Relaxed point defects in IrSbS (Pca21)

Each is one defect in a periodic cell, named by the atoms that it adds and removes. Nearby atoms may have rearranged, and its site needn't be the most stable one. Unless it was free, the lattice is the bulk crystal's, which may come from another functional.

One Ir vacancy (Ir15S16Sb16, charge +1), loosely relaxed in r2SCAN+rVV10:
47
Lattice="-6.0582 -6.0466 6.058 6.0582 -6.0466 6.058 -6.0582 6.0466 6.058" pbc="T T T"
Ir 0.06 -1.594 3.045
Sb -2.31 -0.797 3.749
S -2.336 -3.761 5.317
S 0.769 -2.27 5.267
S -2.32 2.268 5.331
S 3.733 -3.776 5.353
S -5.316 3.784 5.37
Ir -3.095 -1.614 6.061
Ir -6.104 1.606 6.136
Sb -0.698 -0.9 6.747
Sb 2.332 -5.318 6.758
Sb -3.726 -5.186 6.768
Sb -6.796 -0.803 6.805
Sb -3.734 0.802 6.787
Sb -6.768 5.237 6.784
S -3.73 -8.285 8.368
S 2.315 -8.311 8.384
S -6.789 -3.76 8.371
S -0.744 -3.803 8.43
S -3.743 -2.257 8.378
S -6.776 2.283 8.436
Ir 0.064 -7.639 9.122
Ir -2.974 -4.422 9.124
Ir 3.044 -4.427 9.068
Ir -5.999 -1.59 9.148
Ir 0.06 -1.625 9.101
Ir -9.057 1.62 9.111
Ir -2.96 1.627 9.119
Sb -2.306 -6.837 9.811
Sb -5.336 -5.23 9.804
Sb 0.689 -5.212 9.838
Sb -8.378 -0.787 9.804
Sb -2.286 -0.819 9.794
Sb -5.28 0.825 9.821
S 0.694 -8.303 11.419
S -2.298 -3.806 11.434
S -5.326 -2.295 11.408
Ir -0.084 -10.482 12.135
Ir -3.093 -7.658 12.12
Ir -6.13 -4.459 12.127
Ir -9.112 -1.576 12.129
Ir -3.079 -1.638 12.114
Sb -3.765 -5.249 12.848
Sb -6.716 -0.836 12.853
S -3.759 -8.298 14.426
S -6.774 -3.789 14.436
Sb -5.344 -5.248 15.874

One Ir vacancy (Ir15S16Sb16, charge +3), loosely relaxed in r2SCAN+rVV10:
47
Lattice="-6.0582 -6.0466 6.058 6.0582 -6.0466 6.058 -6.0582 6.0466 6.058" pbc="T T T"
Ir -2.998 1.625 3.015
Ir 0.074 -1.613 3.052
Sb -2.302 -0.797 3.753
S 0.807 -2.166 5.227
S 3.765 -3.762 5.33
S -2.352 -3.737 5.309
S -2.332 2.258 5.321
S -5.361 -2.258 5.369
S -5.332 3.775 5.359
Ir -3.102 -1.62 6.064
Ir -6.11 1.618 6.139
Sb 2.377 -5.289 6.769
Sb -3.729 -5.188 6.764
Sb -0.717 -0.876 6.761
Sb -6.791 -0.796 6.819
Sb -3.742 0.806 6.788
Sb -6.778 5.238 6.777
S -3.741 -8.291 8.36
S 2.317 -8.307 8.391
S -6.792 -3.758 8.362
S -0.752 -3.816 8.429
S -3.743 -2.257 8.371
S -6.794 2.286 8.397
Ir -2.954 -4.426 9.118
Ir 0.067 -1.637 9.084
Ir -9.037 1.632 9.113
Ir -2.95 1.643 9.122
Ir 0.091 -7.645 9.161
Ir -5.991 -1.589 9.157
Sb -2.3 -6.837 9.826
Sb -5.343 -5.203 9.797
Sb 0.705 -5.21 9.846
Sb -8.37 -0.783 9.806
Sb -2.288 -0.821 9.794
Sb -5.264 0.838 9.821
S -2.3 -3.802 11.422
S -5.32 -2.291 11.389
Ir -0.085 -10.482 12.132
Ir -3.111 -7.672 12.122
Ir -6.141 -4.453 12.129
Ir -9.141 -1.593 12.123
Ir -3.106 -1.633 12.117
Sb -3.77 -5.228 12.848
Sb -6.801 -1.045 12.916
S -3.761 -8.292 14.421
S -6.771 -3.808 14.44
Sb -5.332 -5.254 15.883

One Ir vacancy (Ir15S16Sb16, charge -1), loosely relaxed in r2SCAN+rVV10:
47
Lattice="-6.0582 -6.0466 6.058 6.0582 -6.0466 6.058 -6.0582 6.0466 6.058" pbc="T T T"
Ir 0.052 -1.575 3.042
Sb -2.324 -0.792 3.74
S -2.319 -3.77 5.322
S 3.735 -3.793 5.321
S 0.764 -2.243 5.285
S -2.319 2.259 5.314
S -5.346 -2.263 5.384
S -5.325 3.787 5.372
Ir -3.09 -1.618 6.065
Ir -6.102 1.606 6.118
Sb 2.148 -5.314 6.653
Sb -0.633 -6.812 6.838
Sb -3.72 -5.202 6.766
Sb -0.695 -0.878 6.753
Sb -6.784 -0.8 6.813
Sb -3.74 0.796 6.779
S -3.73 -8.293 8.366
S 2.311 -8.317 8.378
S -6.802 -3.764 8.369
S -0.75 -3.781 8.438
S -3.74 -2.256 8.384
S -6.738 2.256 8.453
Ir 3.008 -4.436 9.031
Ir 0.048 -7.679 9.135
Ir -2.982 -4.429 9.123
Ir -5.998 -1.578 9.135
Ir 0.064 -1.616 9.123
Ir -9.04 1.615 9.115
Ir -2.919 1.624 9.066
Sb -2.305 -6.849 9.809
Sb -5.347 -5.227 9.799
Sb 0.671 -5.23 9.823
Sb -8.356 -0.789 9.826
Sb -2.278 -0.81 9.799
Sb -5.199 0.816 9.895
S -2.303 -3.801 11.433
S -5.342 -2.304 11.43
Ir -0.075 -10.489 12.139
Ir -3.08 -7.638 12.126
Ir -6.121 -4.469 12.127
Ir -9.117 -1.588 12.143
Ir -3.086 -1.627 12.114
Sb -0.738 -0.801 12.843
Sb -3.755 -5.247 12.852
S -3.755 -8.294 14.427
S -6.739 -3.796 14.426
Sb -5.33 -5.246 15.879

One Ir vacancy (Ir15S16Sb16, charge -3), loosely relaxed in r2SCAN+rVV10:
47
Lattice="-6.0582 -6.0466 6.058 6.0582 -6.0466 6.058 -6.0582 6.0466 6.058" pbc="T T T"
Ir 0.054 -1.587 3.043
Ir -2.968 1.586 3.024
Sb -2.312 -0.802 3.744
S 3.767 -3.806 5.348
S -2.332 -3.747 5.312
S 0.763 -2.268 5.294
S -5.339 -2.265 5.368
S -2.307 2.263 5.374
S -5.348 3.781 5.363
Ir -3.1 -1.607 6.066
Sb 2.159 -5.23 6.73
Sb -0.658 -6.731 6.772
Sb -3.707 -5.213 6.758
Sb -0.698 -0.877 6.755
Sb -6.775 -0.802 6.794
Sb -3.766 0.799 6.804
S -3.738 -8.307 8.373
S 2.309 -8.31 8.365
S -6.782 -3.809 8.372
S -0.746 -3.78 8.429
S -3.739 -2.256 8.382
S -6.755 2.251 8.397
Ir 0.045 -7.666 9.094
Ir -2.978 -4.438 9.119
Ir -5.978 -1.601 9.083
Ir 0.049 -1.612 9.122
Ir -9.05 1.605 9.107
Ir -2.964 1.605 9.083
Sb -2.295 -6.857 9.798
Sb -5.338 -5.242 9.808
Sb 0.711 -5.228 9.796
Sb -8.329 -0.797 9.829
Sb -2.306 -0.794 9.819
Sb -5.321 0.816 9.967
S -2.315 -3.802 11.413
S -5.355 -2.279 11.425
Ir -0.041 -10.495 12.132
Ir -3.071 -7.641 12.119
Ir -6.111 -4.467 12.139
Ir -0.054 -4.446 12.134
Ir -3.072 -1.607 12.136
Ir -9.112 -1.606 12.156
Sb -3.748 -5.254 12.842
Sb -0.742 -0.793 12.845
S -3.736 -8.312 14.44
S -6.758 -3.783 14.43
Sb -5.336 -5.247 15.868

One Ir vacancy (Ir15S16Sb16, charge +2, atomic moments summing to 0.7 μB), loosely relaxed in r2SCAN+rVV10:
47
Lattice="-6.0582 -6.0466 6.058 6.0582 -6.0466 6.058 -6.0582 6.0466 6.058" pbc="T T T"
Ir 0.068 -1.603 3.044
Ir -3.006 1.622 3.011
Sb -2.305 -0.797 3.75
S 0.786 -2.219 5.245
S 3.747 -3.77 5.342
S -2.347 -3.749 5.313
S -2.326 2.266 5.326
S -5.364 -2.255 5.365
S -5.323 3.78 5.365
Ir -3.097 -1.619 6.062
Ir -6.107 1.612 6.137
Sb 2.352 -5.305 6.764
Sb -3.731 -5.186 6.767
Sb -0.708 -0.888 6.754
Sb -6.794 -0.799 6.813
Sb -3.736 0.804 6.785
Sb -6.772 5.238 6.778
S -3.732 -8.288 8.364
S 2.316 -8.311 8.389
S -6.789 -3.76 8.366
S -0.748 -3.81 8.437
S -3.74 -2.257 8.376
S -6.785 2.283 8.417
Ir 0.075 -7.645 9.139
Ir -2.961 -4.424 9.12
Ir 0.065 -1.634 9.09
Ir -9.048 1.623 9.112
Ir -2.956 1.633 9.12
Ir -5.993 -1.592 9.153
Sb -2.304 -6.839 9.82
Sb -5.337 -5.219 9.8
Sb 0.701 -5.216 9.845
Sb -8.372 -0.786 9.806
Sb -2.285 -0.82 9.795
Sb -5.273 0.83 9.815
S -2.301 -3.805 11.43
S -5.326 -2.291 11.403
Ir -0.086 -10.481 12.132
Ir -3.102 -7.666 12.125
Ir -6.137 -4.455 12.125
Ir -9.125 -1.581 12.127
Ir -3.092 -1.636 12.117
Sb -3.77 -5.241 12.847
Sb -6.756 -0.914 12.882
S -3.758 -8.295 14.426
S -6.773 -3.799 14.436
Sb -5.341 -5.251 15.877

One Ir vacancy (Ir15S16Sb16, charge -2, atomic moments summing to 0.7 μB), loosely relaxed in r2SCAN+rVV10:
47
Lattice="-6.0582 -6.0466 6.058 6.0582 -6.0466 6.058 -6.0582 6.0466 6.058" pbc="T T T"
Ir 0.051 -1.584 3.044
Sb -2.319 -0.796 3.74
S -2.327 -3.758 5.319
S 3.757 -3.797 5.332
S 0.763 -2.255 5.291
S -2.312 2.258 5.344
S -5.344 -2.263 5.374
S -5.337 3.781 5.368
Ir -3.097 -1.609 6.063
Sb 2.175 -5.266 6.693
Sb -0.65 -6.766 6.801
Sb -3.711 -5.211 6.763
Sb -0.698 -0.878 6.755
Sb -6.78 -0.802 6.805
Sb -3.754 0.799 6.793
S -3.736 -8.299 8.37
S 2.308 -8.314 8.371
S -6.791 -3.787 8.37
S -0.747 -3.782 8.432
S -3.742 -2.253 8.381
S -6.743 2.248 8.427
Ir 0.042 -7.676 9.11
Ir -2.98 -4.43 9.122
Ir 3.049 -4.445 9.058
Ir -5.991 -1.592 9.112
Ir 0.055 -1.617 9.123
Ir -9.045 1.61 9.112
Ir -2.945 1.615 9.076
Sb -2.301 -6.85 9.803
Sb -5.342 -5.237 9.802
Sb 0.69 -5.232 9.807
Sb -8.345 -0.794 9.83
Sb -2.293 -0.801 9.807
Sb -5.258 0.815 9.939
S -2.31 -3.795 11.424
S -5.351 -2.292 11.429
Ir -0.054 -10.491 12.135
Ir -3.075 -7.639 12.122
Ir -6.114 -4.469 12.131
Ir -3.081 -1.612 12.125
Ir -0.051 -4.444 12.154
Ir -9.116 -1.603 12.151
Sb -3.75 -5.251 12.847
Sb -0.736 -0.798 12.843
S -3.746 -8.3 14.435
S -6.753 -3.792 14.426
Sb -5.334 -5.247 15.872

One Sb vacancy (Ir16S16Sb15, charge +1), loosely relaxed in r2SCAN+rVV10:
47
Lattice="-6.0582 -6.0466 6.058 6.0582 -6.0466 6.058 -6.0582 6.0466 6.058" pbc="T T T"
Ir 0.063 -1.627 3.014
Ir -2.989 1.628 3.041
Sb -2.29 -0.796 3.757
S -2.327 -3.777 5.337
S 3.742 -3.829 5.323
S 0.69 -2.268 5.337
S -2.321 2.257 5.326
S -5.343 3.753 5.343
S -5.336 -2.278 5.355
Ir -0.068 -4.447 6.052
Ir -3.078 -1.611 6.097
Sb 2.283 -5.251 6.783
Sb -3.766 -5.21 6.804
Sb -6.78 -0.827 6.794
Sb -0.741 -0.819 6.812
Sb -3.765 0.809 6.788
S -3.755 -8.307 8.345
S 2.319 -8.268 8.32
S -6.765 -3.768 8.367
S -0.699 -3.821 8.354
S -6.782 2.236 8.365
S -3.582 -2.118 8.533
Ir 0.074 -7.667 9.091
Ir -2.957 -4.419 9.121
Ir 0.121 -1.694 9.1
Ir -5.972 -1.602 9.114
Ir -9.059 1.627 9.073
Ir -2.97 1.738 9.057
Sb -2.285 -6.847 9.833
Sb 0.72 -5.258 9.816
Sb -5.328 -5.239 9.791
Sb -8.36 -0.788 9.826
Sb -5.285 0.805 9.803
S -2.311 -3.787 11.398
S -5.38 -2.287 11.422
Ir -0.072 -10.49 12.123
Ir -3.112 -7.675 12.147
Ir -6.134 -4.452 12.12
Ir -0.066 -4.454 12.132
Ir -9.166 -1.616 12.15
Ir -3.159 -1.659 12.176
Sb -3.773 -5.248 12.824
Sb -6.803 -0.807 12.837
Sb -0.767 -0.817 12.796
S -3.785 -8.295 14.444
S -6.779 -3.773 14.409
Sb -5.378 -5.277 15.868

One Sb vacancy (Ir16S16Sb15, charge +3), loosely relaxed in r2SCAN+rVV10:
47
Lattice="-6.0582 -6.0466 6.058 6.0582 -6.0466 6.058 -6.0582 6.0466 6.058" pbc="T T T"
Ir 0.094 -1.616 3.022
Ir -2.975 1.627 3.047
Sb -2.266 -0.794 3.789
S -2.317 -3.775 5.331
S 3.736 -3.823 5.327
S 0.687 -2.261 5.338
S -2.324 2.264 5.322
S -5.331 3.75 5.352
Ir -0.073 -4.443 6.052
Ir -3.114 -1.636 6.161
Sb -3.775 -5.225 6.781
Sb 2.282 -5.249 6.795
Sb -0.728 -0.82 6.84
Sb -3.767 0.838 6.796
S -3.747 -8.303 8.345
S -0.677 -3.809 8.345
S -3.804 -2.309 8.293
S 2.308 -8.269 8.356
S -6.796 -3.782 8.358
S -6.778 2.246 8.361
Ir 0.077 -7.656 9.084
Ir -2.943 -4.291 9.126
Ir 0.17 -1.699 9.123
Ir -5.899 -1.638 9.065
Ir -9.041 1.635 9.082
Ir -2.953 1.755 9.066
Sb -2.302 -6.839 9.83
Sb 0.733 -5.256 9.818
Sb -5.323 -5.221 9.81
Sb -8.332 -0.787 9.831
Sb -5.281 0.83 9.804
S 0.699 -8.321 11.377
S -2.293 -3.79 11.407
S -5.374 -2.294 11.422
Ir -0.087 -10.489 12.131
Ir -0.069 -4.453 12.126
Ir -6.145 -4.45 12.126
Ir -3.123 -7.67 12.161
Ir -3.168 -1.68 12.236
Ir -9.157 -1.617 12.158
Sb -0.731 -6.868 12.832
Sb -3.785 -5.251 12.844
Sb -6.792 -0.803 12.83
Sb -0.771 -0.828 12.813
S -3.76 -8.307 14.442
S -6.768 -3.761 14.405
Sb -5.372 -5.268 15.872

One Sb vacancy (Ir16S16Sb15, charge -1), loosely relaxed in r2SCAN+rVV10:
47
Lattice="-6.0582 -6.0466 6.058 6.0582 -6.0466 6.058 -6.0582 6.0466 6.058" pbc="T T T"
Ir 0.057 -1.616 3.023
Ir -2.982 1.618 3.032
Sb -2.299 -0.804 3.753
S -2.328 -3.786 5.348
S 3.746 -3.804 5.333
S -2.321 2.252 5.334
S 0.686 -2.252 5.363
S -5.349 3.767 5.351
Ir -0.055 -4.443 6.069
Ir -3.097 -1.612 6.082
Sb 2.304 -5.259 6.763
Sb -3.768 -5.224 6.797
Sb -6.778 -0.823 6.782
Sb -3.756 0.799 6.804
Sb -0.773 -0.8 6.858
S 2.321 -8.296 8.328
S -3.756 -8.322 8.36
S -6.774 -3.774 8.364
S -0.719 -3.787 8.38
S -6.767 2.235 8.385
S -3.658 -2.17 8.453
Ir 0.063 -7.661 9.092
Ir -2.978 -4.436 9.107
Ir 0.086 -1.65 9.125
Ir -5.987 -1.615 9.09
Ir -9.055 1.615 9.094
Ir -2.951 1.689 9.079
Sb -2.297 -6.845 9.815
Sb -5.338 -5.243 9.799
Sb 0.72 -5.247 9.808
Sb -8.359 -0.798 9.812
Sb -5.259 0.777 9.822
S 0.717 -8.32 11.398
S -2.309 -3.756 11.384
S -5.351 -2.273 11.405
Ir -0.062 -10.488 12.126
Ir -3.093 -7.661 12.129
Ir -6.127 -4.445 12.126
Ir -0.056 -4.45 12.136
Ir -9.155 -1.612 12.142
Ir -3.118 -1.634 12.149
Sb -3.757 -5.235 12.822
Sb -6.791 -0.808 12.832
Sb -0.763 -0.815 12.786
S -3.779 -8.296 14.442
S -6.768 -3.78 14.423
Sb -5.38 -5.276 15.872

One Sb vacancy (Ir16S16Sb15, charge -3, atomic moments summing to 1.7 μB), loosely relaxed in r2SCAN+rVV10:
47
Lattice="-6.0582 -6.0466 6.058 6.0582 -6.0466 6.058 -6.0582 6.0466 6.058" pbc="T T T"
Ir 0.047 -1.584 3.011
Ir -2.964 1.601 3.011
Sb -2.312 -0.821 3.753
S -2.326 -3.792 5.348
S 3.74 -3.804 5.311
S -2.333 2.25 5.341
S 0.682 -2.243 5.355
Ir -0.049 -4.444 6.071
Ir -3.101 -1.609 6.078
Sb 2.31 -5.279 6.746
Sb -3.775 -5.223 6.79
Sb -6.78 -0.816 6.781
Sb -3.744 0.792 6.831
Sb -0.787 -0.793 6.889
S -3.766 -8.279 8.358
S 2.303 -8.326 8.38
S -6.771 -3.775 8.365
S -0.716 -3.772 8.389
S -6.753 2.244 8.401
S -3.664 -2.178 8.452
Ir 0.05 -7.655 9.099
Ir -2.98 -4.433 9.099
Ir -5.985 -1.607 9.089
Ir 0.097 -1.647 9.118
Ir -9.053 1.596 9.113
Ir -2.945 1.682 9.085
Sb -2.312 -6.836 9.803
Sb -5.339 -5.234 9.807
Sb 0.733 -5.242 9.806
Sb -8.353 -0.815 9.798
Sb -5.218 0.76 9.83
S 0.709 -8.316 11.4
S -2.316 -3.739 11.382
S -5.344 -2.266 11.401
S 0.705 -2.271 11.4
Ir -0.069 -10.486 12.122
Ir -3.083 -7.661 12.117
Ir -0.048 -4.45 12.137
Ir -6.131 -4.442 12.135
Ir -9.156 -1.598 12.129
Ir -3.127 -1.639 12.149
Sb -3.754 -5.235 12.828
Sb -6.791 -0.809 12.83
Sb -0.787 -0.814 12.766
S -3.732 -8.32 14.417
S -6.779 -3.785 14.439
Sb -5.388 -5.294 15.87

One Sb vacancy (Ir16S16Sb15, charge -5), loosely relaxed in r2SCAN+rVV10:
47
Lattice="-6.0582 -6.0466 6.058 6.0582 -6.0466 6.058 -6.0582 6.0466 6.058" pbc="T T T"
Ir 0.035 -1.575 3.019
Ir -2.957 1.586 3.006
Sb -2.324 -0.833 3.758
S -2.306 -3.786 5.339
S 3.749 -3.806 5.275
S -5.347 -2.271 5.346
S -2.336 2.259 5.346
S 0.689 -2.239 5.351
Ir -0.042 -4.448 6.08
Ir -3.102 -1.602 6.084
Sb 2.323 -5.301 6.733
Sb -3.771 -5.219 6.788
Sb -6.779 -0.808 6.78
Sb -0.802 -0.775 6.933
Sb -3.743 0.797 6.852
S -3.795 -8.243 8.329
S 2.276 -8.357 8.423
S -6.781 -3.785 8.361
S -0.72 -3.737 8.393
S -6.753 2.236 8.403
S -3.685 -2.194 8.451
Ir 0.033 -7.66 9.113
Ir -2.993 -4.432 9.103
Ir -5.995 -1.61 9.093
Ir 0.183 -1.648 9.07
Ir -9.058 1.583 9.13
Ir -2.953 1.734 9.08
Sb -2.325 -6.828 9.79
Sb -5.347 -5.238 9.811
Sb 0.731 -5.242 9.793
Sb -8.35 -0.823 9.783
Sb -5.181 0.743 9.842
S -2.326 -3.71 11.386
S -5.328 -2.257 11.407
S 0.703 -2.264 11.377
Ir -0.066 -10.493 12.116
Ir -3.068 -7.661 12.101
Ir -6.13 -4.435 12.14
Ir -0.045 -4.448 12.128
Ir -9.151 -1.585 12.111
Ir -3.145 -1.662 12.23
Sb -3.751 -5.237 12.833
Sb -6.789 -0.806 12.837
Sb -0.809 -0.823 12.76
S -3.693 -8.352 14.379
S -6.791 -3.785 14.445
Sb -5.398 -5.319 15.866

One Sb vacancy (Ir16S16Sb15, charge +2, atomic moments summing to 0.8 μB), loosely relaxed in r2SCAN+rVV10:
47
Lattice="-6.0582 -6.0466 6.058 6.0582 -6.0466 6.058 -6.0582 6.0466 6.058" pbc="T T T"
Ir 0.075 -1.615 3.019
Ir -2.979 1.627 3.044
Sb -2.274 -0.789 3.772
S -2.322 -3.77 5.335
S 3.745 -3.819 5.335
S 0.685 -2.269 5.336
S -2.32 2.267 5.329
S -5.335 3.75 5.345
Ir -0.067 -4.448 6.052
Ir -3.102 -1.612 6.129
Sb -3.764 -5.212 6.788
Sb 2.287 -5.25 6.786
Sb -0.738 -0.824 6.828
Sb -3.764 0.832 6.797
S -3.755 -8.304 8.344
S -0.681 -3.812 8.346
S -3.759 -2.263 8.35
S 2.32 -8.281 8.358
S -6.78 -3.776 8.363
S -6.776 2.249 8.367
Ir 0.075 -7.659 9.095
Ir -2.945 -4.368 9.108
Ir 0.166 -1.7 9.107
Ir -5.939 -1.617 9.097
Ir -9.042 1.624 9.076
Ir -2.963 1.761 9.069
Sb -2.29 -6.851 9.829
Sb 0.727 -5.255 9.819
Sb -5.325 -5.225 9.798
Sb -8.347 -0.789 9.832
Sb -5.278 0.814 9.802
S 0.706 -8.324 11.398
S -2.308 -3.775 11.408
S -5.368 -2.301 11.435
Ir -0.078 -10.495 12.125
Ir -3.125 -7.662 12.146
Ir -6.142 -4.456 12.126
Ir -0.067 -4.451 12.131
Ir -3.165 -1.677 12.234
Ir -9.159 -1.607 12.151
Sb -0.73 -6.869 12.844
Sb -3.779 -5.241 12.83
Sb -6.793 -0.806 12.833
Sb -0.764 -0.821 12.801
S -3.764 -8.309 14.439
S -6.777 -3.764 14.41
Sb -5.379 -5.267 15.868

One Sb vacancy (Ir16S16Sb15, charge -2, atomic moments summing to 0.8 μB), loosely relaxed in r2SCAN+rVV10:
47
Lattice="-6.0582 -6.0466 6.058 6.0582 -6.0466 6.058 -6.0582 6.0466 6.058" pbc="T T T"
Ir 0.05 -1.599 3.013
Ir -2.971 1.61 3.026
Sb -2.308 -0.813 3.754
S -2.331 -3.789 5.347
S 3.743 -3.803 5.323
S -5.345 -2.271 5.343
S 0.686 -2.251 5.35
S -2.327 2.253 5.341
Ir -0.055 -4.446 6.06
Ir -3.094 -1.611 6.083
Sb 2.304 -5.262 6.76
Sb -3.77 -5.221 6.798
Sb -6.778 -0.819 6.783
Sb -3.749 0.794 6.814
Sb -0.772 -0.802 6.863
S -3.758 -8.299 8.359
S 2.313 -8.313 8.367
S -6.771 -3.777 8.368
S -0.716 -3.782 8.377
S -6.757 2.241 8.396
S -3.656 -2.169 8.461
Ir 0.056 -7.656 9.1
Ir -2.977 -4.427 9.107
Ir 0.094 -1.651 9.11
Ir -5.986 -1.612 9.092
Ir -9.054 1.602 9.105
Ir -2.946 1.682 9.078
Sb -2.307 -6.837 9.808
Sb -5.336 -5.241 9.805
Sb 0.727 -5.243 9.806
Sb -8.356 -0.809 9.801
Sb -5.239 0.767 9.818
S -2.318 -3.75 11.395
S -5.356 -2.271 11.404
S 0.705 -2.273 11.402
Ir -0.068 -10.487 12.125
Ir -3.085 -7.662 12.122
Ir -0.051 -4.45 12.135
Ir -6.129 -4.446 12.131
Ir -9.157 -1.599 12.133
Ir -3.14 -1.63 12.144
Sb -3.758 -5.241 12.831
Sb -6.794 -0.809 12.835
Sb -0.783 -0.814 12.777
S -3.743 -8.311 14.423
S -6.77 -3.78 14.431
Sb -5.381 -5.287 15.871

One Sb vacancy (Ir16S16Sb15, charge -4, atomic moments summing to 0.8 μB), loosely relaxed in r2SCAN+rVV10:
47
Lattice="-6.0582 -6.0466 6.058 6.0582 -6.0466 6.058 -6.0582 6.0466 6.058" pbc="T T T"
Ir 0.042 -1.597 3.022
Ir -2.955 1.592 3.003
Sb -2.318 -0.825 3.761
S -2.328 -3.79 5.349
S 3.744 -3.8 5.304
S -2.332 2.254 5.337
S 0.69 -2.235 5.36
Ir -0.05 -4.439 6.072
Ir -3.096 -1.608 6.085
Sb 2.309 -5.296 6.736
Sb -3.777 -5.225 6.792
Sb -6.773 -0.807 6.783
Sb -3.749 0.796 6.821
Sb -0.792 -0.777 6.917
S -3.773 -8.271 8.351
S 2.295 -8.342 8.412
S -6.775 -3.786 8.359
S -0.72 -3.739 8.386
S -6.754 2.234 8.404
S -3.679 -2.195 8.453
Ir 0.044 -7.656 9.111
Ir -2.989 -4.437 9.098
Ir -5.99 -1.62 9.092
Ir 0.176 -1.643 9.068
Ir -9.061 1.587 9.131
Ir -2.94 1.689 9.078
Sb -2.314 -6.827 9.8
Sb -5.343 -5.241 9.808
Sb 0.728 -5.234 9.789
Sb -8.349 -0.82 9.793
Sb -5.208 0.744 9.839
S 0.706 -8.316 11.405
S -2.328 -3.706 11.38
S -5.339 -2.255 11.408
S 0.694 -2.256 11.378
Ir -0.069 -10.493 12.116
Ir -3.065 -7.656 12.111
Ir -6.131 -4.437 12.132
Ir -0.049 -4.44 12.125
Ir -9.162 -1.599 12.122
Ir -3.152 -1.652 12.211
Sb -3.749 -5.229 12.83
Sb -6.795 -0.803 12.838
Sb -0.809 -0.824 12.768
S -3.694 -8.338 14.395
S -6.777 -3.775 14.436
Sb -5.402 -5.313 15.863

One S vacancy (Ir16S15Sb16, charge +2), relaxed in r2SCAN+rVV10:
47
Lattice="-6.0582 -6.0466 6.058 6.0582 -6.0466 6.058 -6.0582 6.0466 6.058" pbc="T T T"
Ir 0.064 -1.619 3.036
Ir -2.971 1.612 3.065
Sb -2.264 -0.784 3.697
S -2.292 -3.776 5.32
S 0.721 -2.277 5.34
S -5.341 3.77 5.341
S 3.75 -3.789 5.359
S -5.339 -2.265 5.383
S -2.32 2.261 5.355
Ir -3.066 -1.617 5.95
Ir -0.056 -4.431 6.072
Sb -0.738 -0.811 6.739
Sb -3.735 -5.2 6.813
Sb 2.298 -5.239 6.786
Sb -6.799 -0.806 6.816
Sb -3.76 0.767 6.759
Sb -6.765 5.235 6.766
S -3.758 -8.326 8.35
S 2.312 -8.304 8.36
S -6.729 -3.779 8.392
S -0.714 -3.794 8.358
S -6.765 2.263 8.369
Ir 0.063 -7.654 9.084
Ir 0.023 -1.614 9.081
Ir -9.017 1.614 9.082
Ir -2.981 1.575 9.091
Ir -2.874 -4.529 9.168
Ir -6.102 -1.598 9.174
Sb -2.297 -6.937 9.827
Sb -5.286 -5.249 9.82
Sb 0.717 -5.242 9.822
Sb -8.421 -0.777 9.823
Sb -5.357 0.8 9.818
Sb -2.232 -0.736 9.868
S -2.284 -3.835 11.407
S -5.363 -2.285 11.397
Ir -0.05 -10.481 12.138
Ir -3.103 -7.663 12.145
Ir -6.113 -4.443 12.13
Ir -0.056 -4.446 12.142
Ir -9.144 -1.608 12.126
Ir -3.098 -1.624 12.075
Sb -3.763 -5.245 12.837
Sb -6.782 -0.801 12.828
S -3.751 -8.31 14.419
S -6.778 -3.779 14.416
Sb -5.337 -5.215 15.864

One S vacancy (Ir16S15Sb16, charge -2), loosely relaxed in r2SCAN+rVV10:
47
Lattice="-6.0582 -6.0466 6.058 6.0582 -6.0466 6.058 -6.0582 6.0466 6.058" pbc="T T T"
Ir 0.063 -1.588 3.022
Ir -2.946 1.602 3.033
Sb -2.287 -0.8 3.73
S -2.302 -3.776 5.341
S 3.758 -3.813 5.327
S 0.736 -2.262 5.349
S -5.34 3.797 5.342
S -5.33 -2.269 5.356
S -2.318 2.258 5.357
Ir -3.052 -1.61 6.023
Ir -0.043 -4.433 6.075
Sb 2.314 -5.256 6.772
Sb -3.74 -5.183 6.828
Sb -6.758 -0.803 6.812
Sb -0.723 -0.812 6.792
Sb -3.766 0.758 6.808
S -3.765 -8.31 8.344
S 2.313 -8.318 8.378
S -6.753 -3.758 8.374
S -0.717 -3.766 8.376
S -6.766 2.278 8.376
Ir 0.057 -7.66 9.117
Ir 0.076 -1.61 9.112
Ir -9.034 1.605 9.105
Ir -2.96 1.599 9.102
Ir -2.895 -4.465 9.157
Ir -6.03 -1.581 9.153
Sb -2.527 -1.034 9.594
Sb -2.304 -6.881 9.812
Sb -5.287 -5.213 9.802
Sb 0.742 -5.234 9.813
Sb -8.379 -0.802 9.807
Sb -5.311 0.813 9.816
S -2.307 -3.798 11.415
S -5.344 -2.271 11.393
Ir -0.053 -10.476 12.136
Ir -3.059 -7.671 12.136
Ir -6.115 -4.447 12.126
Ir -0.055 -4.437 12.133
Ir -9.139 -1.584 12.138
Ir -3.086 -1.613 12.138
Sb -3.758 -5.256 12.847
Sb -6.778 -0.799 12.85
Sb -0.741 -0.795 12.799
S -3.743 -8.32 14.432
S -6.781 -3.787 14.439
Sb -5.36 -5.255 15.878
